Relaxed surfaces of NaCu3Co4O12 (Im-3)

Miller indices refer to the conventional cell with roughly a = 7.0 Å. A slab's termination, or an adsorbate's site, needn't be the most stable one. Unless it was free, the lattice is the bulk crystal's, which may come from another functional.

A (110) slab (12 Co, 9 Cu, 3 Na and 36 O atoms, net moment 14 μB), relaxed in r2SCAN with the first 24 atoms held:
60
Lattice="6.0844 0 0 -2.0281 5.7364 0 0 0 29.0704" pbc="T T F"
O -0.533 1.92 11.725
O 2.069 5.6 11.725
O 1.988 1.269 12.378
O 3.523 3.44 12.378
O -0.041 4.331 12.615
Na 0 0 13.268
Co 3.042 0 13.268
Co -1.014 2.868 13.268
Cu 2.028 2.868 13.268
O 4.097 1.405 13.922
O 0.533 2.297 14.159
O 2.069 4.468 14.159
O 1.988 0.137 14.812
O 4.59 3.817 14.812
O 5.551 0.377 15.703
Co 1.014 1.434 15.752
Cu 4.056 1.434 15.752
O 2.562 2.491 15.802
Cu 0 4.302 15.752
Co 3.042 4.302 15.752
O 0.041 2.731 16.692
O 1.495 4.788 16.692
O 1.495 0.571 17.346
O 4.016 4.137 17.346
O 1.689 0.451 7.38
O 4.194 3.994 7.38
O 4.064 1.429 7.604
Na 2.102 2.816 8.167
Cu -1.882 5.633 8.219
Co 3.091 0.057 8.324
Co 5.032 2.803 8.324
O 0.168 4.184 8.891
O 0.127 1.572 9.068
O 2.617 5.093 9.068
O 2.542 0.969 9.921
O 3.99 3.017 9.921
Co 1.016 1.434 10.775
O 1.505 3.238 10.774
Cu 0.023 4.286 10.753
Co 3.043 4.301 10.775
O -1.482 5.35 10.76
Cu 4.025 1.456 10.855
O 3.97 1.495 17.594
Cu 6.058 0.019 18.178
Co -1.012 2.872 18.243
Na 2.032 2.866 18.248
Co 1.011 5.733 18.243
O 0.115 4.221 18.904
O 0.019 1.602 19.068
O 2.552 5.184 19.068
O 2.568 0.905 19.888
O 4.059 3.014 19.888
Co 0.98 1.392 20.731
Co 3.071 4.348 20.731
Cu 4.134 1.379 20.776
Cu 0.098 4.233 20.808
O 1.604 3.168 20.95
O -1.411 5.3 20.967
O -0.42 1.913 21.629
O 2.113 5.495 21.629

A (100) slab (12 Co, 9 Cu, 3 Na and 36 O atoms, net moment 14.9 μB), relaxed in r2SCAN with the first 20 atoms held:
60
Lattice="7.0257 0 0 0 7.0257 0 0 0 24.0992" pbc="T T F"
Cu 0 0 10.923
Cu 3.513 0 10.923
O 2.253 1.33 10.923
O 4.772 1.33 10.923
Cu 0 3.513 10.923
Na 3.513 3.513 10.923
O 2.253 5.696 10.923
O 4.772 5.696 10.923
O 1.33 3.513 12.182
O 5.696 3.513 12.182
O 0 1.259 12.252
O 0 5.766 12.252
Co 1.756 1.756 12.679
Co 5.269 1.756 12.679
Co 1.756 5.269 12.679
Co 5.269 5.269 12.679
O 3.513 2.253 13.106
O 3.513 4.772 13.106
O 2.183 0 13.176
O 4.842 0 13.176
Na 7.021 0.004 7.032
O 1.34 2.254 7.375
Cu 0.011 3.512 7.433
O 1.339 4.772 7.376
O 5.835 2.185 7.469
O 5.835 4.84 7.472
Cu 2.764 3.513 7.6
Cu 3.502 0 8.195
O 1.752 0 8.44
O 5.248 0 8.439
O 3.524 1.921 8.47
O 3.523 5.106 8.47
Co 5.359 1.779 9.118
Co 5.36 5.248 9.117
Co 1.671 1.734 9.163
Co 1.671 5.293 9.163
O 7.021 1.385 9.722
O 1.436 3.513 9.717
O 5.579 3.513 9.72
O 7.022 5.641 9.722
Cu 7.025 3.512 14.325
O 1.256 2.197 14.379
O 5.773 2.19 14.375
O 1.255 4.835 14.372
O 5.771 4.829 14.382
Cu 3.514 0 14.544
Na 7.022 -0.001 14.465
Cu 3.515 3.512 14.499
O 3.481 2.19 15.82
O 3.544 4.833 15.823
O 4.888 0.038 15.871
O 2.139 6.988 15.87
Co 1.659 1.832 16.201
Co 5.326 1.814 16.219
Co 1.702 5.211 16.217
Co 5.367 5.193 16.203
O 0.049 1.352 16.694
O 6.979 5.665 16.694
O 5.567 3.451 16.764
O 1.457 3.569 16.758

A (211) slab (16 Co, 12 Cu, 4 Na and 48 O atoms, net moment 20.1 μB), relaxed in r2SCAN with the first 32 atoms held:
80
Lattice="6.0844 0 0 0 9.9358 0 0 0 27.0012" pbc="T T F"
O 2.562 8.392 11.364
O 1.988 5.858 11.684
Co 1.014 2.484 11.849
Cu 4.056 2.484 11.849
O 4.097 4.315 11.821
Co 1.014 7.452 11.849
Cu 4.056 7.452 11.849
O 4.016 0.653 11.878
O 0.041 9.045 12.015
O 5.551 6.512 12.335
O 0.533 4.077 12.712
O 2.562 2.434 12.906
O 0.041 1.544 13.146
Na 2.028 0 13.283
Co 5.07 0 13.283
Cu 2.028 4.968 13.283
Co 5.07 4.968 13.283
O 4.016 8.392 13.42
O 1.495 7.501 13.661
O 3.523 5.858 13.855
O 4.59 3.424 14.232
O 4.016 0.89 14.552
Cu 0 2.484 14.717
Co 3.042 2.484 14.717
O 6.044 5.621 14.746
Cu 0 7.452 14.717
Co 3.042 7.452 14.717
O 0.041 9.282 14.689
O 2.069 4.077 14.883
O 1.495 1.544 15.203
O 2.562 9.045 15.58
O 4.59 7.402 15.774
O 1.807 1.293 7.332
Na 3.918 9.839 7.547
O 5.985 8.475 7.629
Co 0.878 9.891 7.831
O 3.67 7.363 7.957
O 0.33 3.298 8.356
O 5.78 0.904 8.81
Cu 1.877 2.449 8.845
O 2.177 9.179 8.898
Cu 2.136 7.336 8.973
Co 5.05 7.51 8.984
Co 4.995 2.599 9.058
O 4.176 4.151 9.113
O 2.086 5.541 9.051
O 3.444 1.579 9.322
O 4.519 9.082 9.934
O 0.551 7.335 9.965
Na 0.073 4.966 10.343
O 4.187 6.467 10.293
Co 3.014 0.018 10.416
Co 3.071 4.962 10.359
Cu 5.991 0.06 10.46
O 1.926 3.431 10.453
O 1.46 0.918 10.923
O 5.574 2.519 10.866
Co 1.03 5.007 16.143
Na 4.095 4.981 16.065
O 2.164 6.496 16.066
Co 1.002 0.037 16.238
O 6.04 3.502 16.241
Cu 4.057 9.904 16.196
O 3.528 2.426 16.574
O 5.542 0.871 16.806
O 0.641 8.436 17.281
O 2.168 4.281 17.429
O 6.081 5.871 17.532
O 1.901 0.65 17.6
Cu 1.969 2.458 17.562
Co 5.094 2.499 17.553
Co 5.162 7.487 17.567
Cu 2.267 7.601 17.635
O 4.081 8.893 17.739
O 3.67 6.64 18.459
O 0.469 2.606 18.638
O 4.456 3.903 18.725
Co 3.018 5 18.856
Cu 0.102 4.544 19
O 1.638 5.167 19.791

A (301) slab (20 Co, 15 Cu, 5 Na and 60 O atoms, net moment 28.1 μB), relaxed in r2SCAN with the first 37 atoms held:
100
Lattice="7.0257 0 0 3.5128 11.1086 0 0 0 25.6277" pbc="T T F"
O 1.33 0.398 10.906
O 5.696 0.398 10.906
Co 1.756 2.222 10.99
Co 5.269 2.222 10.99
Cu 3.513 7.776 10.99
Cu 7.026 7.776 10.99
O 2.183 4.045 11.074
O 4.842 4.045 11.074
O 5.766 9.037 11.411
O 8.285 9.037 11.411
O 7.026 2.558 11.553
O 3.513 6.161 11.853
Cu 0 0 12.101
Na 3.513 0 12.101
Co 1.756 5.554 12.101
Co 5.269 5.554 12.101
O 7.026 4.948 12.349
O 3.513 8.55 12.65
O 2.253 2.071 12.792
O 4.772 2.071 12.792
O 5.696 7.063 13.128
O 8.355 7.063 13.128
Cu 3.513 3.333 13.212
Cu 7.026 3.333 13.212
Co 5.269 8.887 13.212
Co 8.782 8.887 13.212
O 4.842 10.71 13.296
O 9.209 10.71 13.296
O 2.253 4.594 13.633
O 4.772 4.594 13.633
O 7.026 9.223 13.774
O 7.026 1.717 14.075
Co 1.756 1.111 14.323
Co 5.269 1.111 14.323
Na 3.513 6.665 14.323
Cu 7.026 6.665 14.323
O 3.513 0.504 14.571
O 7.027 3.364 7.054
Na 3.511 9.467 7.426
O 3.517 2.565 7.467
Co 1.735 3.304 7.679
Co 5.298 3.307 7.678
O 7.026 6.84 8.001
O 9.216 11.066 8.347
Cu 7.026 8.646 8.386
O 4.83 11.062 8.35
Cu 3.523 0.977 8.535
O 2.15 4.909 8.535
O 4.877 4.912 8.533
O 5.273 8.554 8.544
O 8.779 8.555 8.543
Cu 7.025 1.114 8.8
Co 5.231 6.682 8.78
Co 8.821 6.682 8.78
O 1.269 2.367 9.225
O 5.759 2.37 9.227
O 3.512 6.918 9.33
O 7.025 10.32 9.26
Cu 3.513 4.475 9.821
Co 5.18 10.036 9.84
Co 8.871 10.035 9.839
Na 7.026 4.441 9.954
O 3.512 9.439 10.169
O 3.513 1.798 10.39
O 5.782 6.504 10.584
O 8.265 6.503 10.581
O 7.029 4.104 14.877
O 4.756 8.734 15.01
O 9.259 8.73 15.037
Cu 3.5 9.988 15.347
Co 5.289 4.398 15.41
Cu 7.037 9.97 15.437
O 2.171 2.571 15.452
O 4.9 2.552 15.461
Co 1.731 4.462 15.5
O 5.668 6.254 15.485
O 8.422 6.278 15.472
O 1.243 0.135 15.751
O 5.765 0.126 15.758
O 3.508 4.597 16.118
O 7.013 8.302 16.198
Co 8.745 7.748 16.642
Co 5.279 7.866 16.601
Cu 3.522 2.085 16.677
O 3.514 7.2 16.833
Na 7.006 2.349 16.989
O 7.02 10.656 17.129
O 8.244 4.358 17.176
O 5.636 4.373 17.286
Cu 4.292 5.657 17.366
Cu 7.002 5.604 17.619
O 4.959 9.272 17.627
O 9.106 9.256 17.629
Co 5.219 11.01 17.616
Co 8.848 10.975 17.628
O 4.841 1.533 17.848
O 2.183 1.57 17.83
O 8.255 6.839 18.022
O 5.599 6.747 18.083
O 7.037 0.264 18.189
